Relaxed structures from a DFT study of an adlayer of acac on Mo(111)

They can include metastable forms and reference structures, such as a clean host or a free molecule. Learned potentials proposed many of the starting structures, and made any amorphous part.

A slab (C30H42Mo84O12), relaxed in rev-vdW-DF2 with the first 42 atoms held:
168
Lattice="11.7814 0 0 -5.8907 10.203 0 0 0 30" pbc="T T F"
Mo 9.257 0.486 6
Mo 1.683 1.943 6
Mo 5.891 3.401 6
Mo -1.683 4.859 6
Mo 2.525 6.316 6
Mo 6.732 7.774 6
Mo -0.841 9.231 6
Mo 6.732 0.972 6.909
Mo -0.841 2.429 6.909
Mo 3.366 3.887 6.909
Mo 7.574 5.344 6.909
Mo 0 6.802 6.909
Mo 4.208 8.26 6.909
Mo -3.366 9.717 6.909
Mo 0 0 7.818
Mo 4.208 1.458 7.818
Mo 8.415 2.915 7.818
Mo 0.842 4.373 7.818
Mo 5.049 5.83 7.818
Mo -2.525 7.288 7.818
Mo 1.683 8.745 7.818
Mo 9.257 0.486 8.727
Mo 1.683 1.943 8.727
Mo 5.891 3.401 8.727
Mo -1.683 4.859 8.727
Mo 2.525 6.316 8.727
Mo 6.732 7.774 8.727
Mo -0.841 9.231 8.727
Mo 6.732 0.972 9.636
Mo -0.841 2.429 9.636
Mo 3.366 3.887 9.636
Mo 7.574 5.344 9.636
Mo 0 6.802 9.636
Mo 4.208 8.26 9.636
Mo -3.366 9.717 9.636
Mo 0 0 10.545
Mo 4.208 1.458 10.545
Mo 8.415 2.915 10.545
Mo 0.842 4.373 10.545
Mo 5.049 5.83 10.545
Mo -2.525 7.288 10.545
Mo 1.683 8.745 10.545
Mo 2.523 6.316 11.437
Mo 9.269 0.475 11.467
Mo 1.678 1.936 11.471
Mo 5.892 3.407 11.473
Mo -1.697 4.865 11.471
Mo 6.733 7.774 11.486
Mo -0.842 9.231 11.474
Mo 4.237 8.274 12.323
Mo 6.738 0.979 12.407
Mo -0.862 2.42 12.376
Mo 3.368 3.864 12.354
Mo 7.561 5.341 12.4
Mo -0.03 6.8 12.358
Mo -3.373 9.706 12.408
Mo 8.433 2.884 13.236
Mo 0.007 0.015 13.33
Mo 4.207 1.437 13.302
Mo 0.822 4.349 13.265
Mo 5.022 5.831 13.349
Mo -2.543 7.331 13.342
Mo 1.702 8.752 13.293
Mo 2.508 6.326 14.03
Mo 9.289 0.527 14.248
Mo 1.644 1.935 14.204
Mo 5.877 3.402 14.206
Mo -1.734 4.846 14.219
Mo 6.683 7.804 14.221
Mo -0.87 9.195 14.229
Mo 3.337 3.765 15.031
Mo 7.582 5.192 14.991
Mo -0.012 6.739 14.974
Mo 4.242 8.328 14.979
Mo 6.788 1.032 15.073
Mo -0.886 2.453 15.136
Mo -3.424 9.79 15.151
Mo 0.888 4.463 15.717
Mo 1.765 8.573 15.746
Mo 4.17 1.472 15.851
Mo 4.618 5.895 15.933
Mo 8.25 2.904 15.96
O 7.369 6.909 16.089
Mo -2.343 7.497 16.111
Mo 5.911 10.144 16.078
O 0.023 9.577 16.27
O 2.833 4.927 16.896
C 6.235 6.914 16.92
O 3.648 7.694 16.977
O -0.063 3.136 17.053
C -0.968 8.9 17.119
C -2.101 9.936 17.409
C 5.887 8.226 17.521
H 5.461 4.918 17.58
O 5.248 1.521 17.754
H 2.47 2.56 17.792
H 0.228 5.546 17.797
C 4.527 8.321 17.826
O 7.788 3.091 17.914
H -1.503 5.3 17.926
C 6.158 5.77 17.89
H -2.966 9.467 17.889
H 7.107 5.225 17.976
H 0.55 7.667 18.048
O 0.285 0.707 18.144
O -2.829 6.953 18.132
H 7.909 0.36 18.159
H 9.479 1.169 18.211
C 2.704 4.631 18.233
C 4.39 0.74 18.289
C -0.359 3.555 18.269
C -0.186 8.434 18.347
H 6.56 8.586 18.304
C -0.545 5.014 18.389
H 3.98 3.087 18.638
C 2.89 3.219 18.577
H 2.349 6.634 18.718
C 8.544 1.025 18.775
H 0.366 9.267 18.82
H 5.809 6.065 18.886
C 7.812 2.305 18.973
C 2.431 5.625 19.119
H -0.844 7.973 19.096
C 0.083 1.345 19.23
C 4.017 8.59 19.194
H 2.935 8.746 19.216
C -0.381 2.68 19.325
H -0.514 5.378 19.421
C -3.063 6.853 19.422
H -3.609 8.93 19.453
H 2.463 3.007 19.562
H -2.678 4.761 19.604
H 8.743 0.543 19.735
H 4.535 9.426 19.669
C 4.144 0.788 19.764
H 4.239 7.687 19.795
O 5.515 4.123 19.884
H 3.071 0.71 19.979
C -2.921 5.677 20.137
C -3.522 8.09 20.145
H 4.556 1.696 20.21
C 7.247 2.532 20.21
H -1.27 10.111 20.227
H -0.545 3.089 20.321
C 2.097 5.435 20.534
H -5.2 9.866 20.479
C 0.401 0.711 20.566
H -4.487 7.895 20.635
C 6.244 3.481 20.652
H 1.208 7.436 20.668
H 7.551 1.812 20.973
H -2.842 8.35 20.97
H 1.206 1.277 21.066
O 2.077 4.351 21.125
H 11.308 0.795 21.232
C 1.73 6.699 21.297
H 9.304 3.459 21.589
C -2.948 5.599 21.588
H 2.654 7.173 21.669
C 6.02 3.617 22.148
C -2.308 4.357 22.198
H 1.113 6.437 22.165
H 4.939 3.605 22.35
H -1.218 4.521 22.269
O -3.381 6.48 22.347
H 6.399 4.601 22.47
H 6.526 2.844 22.74
H 9.09 4.206 23.215
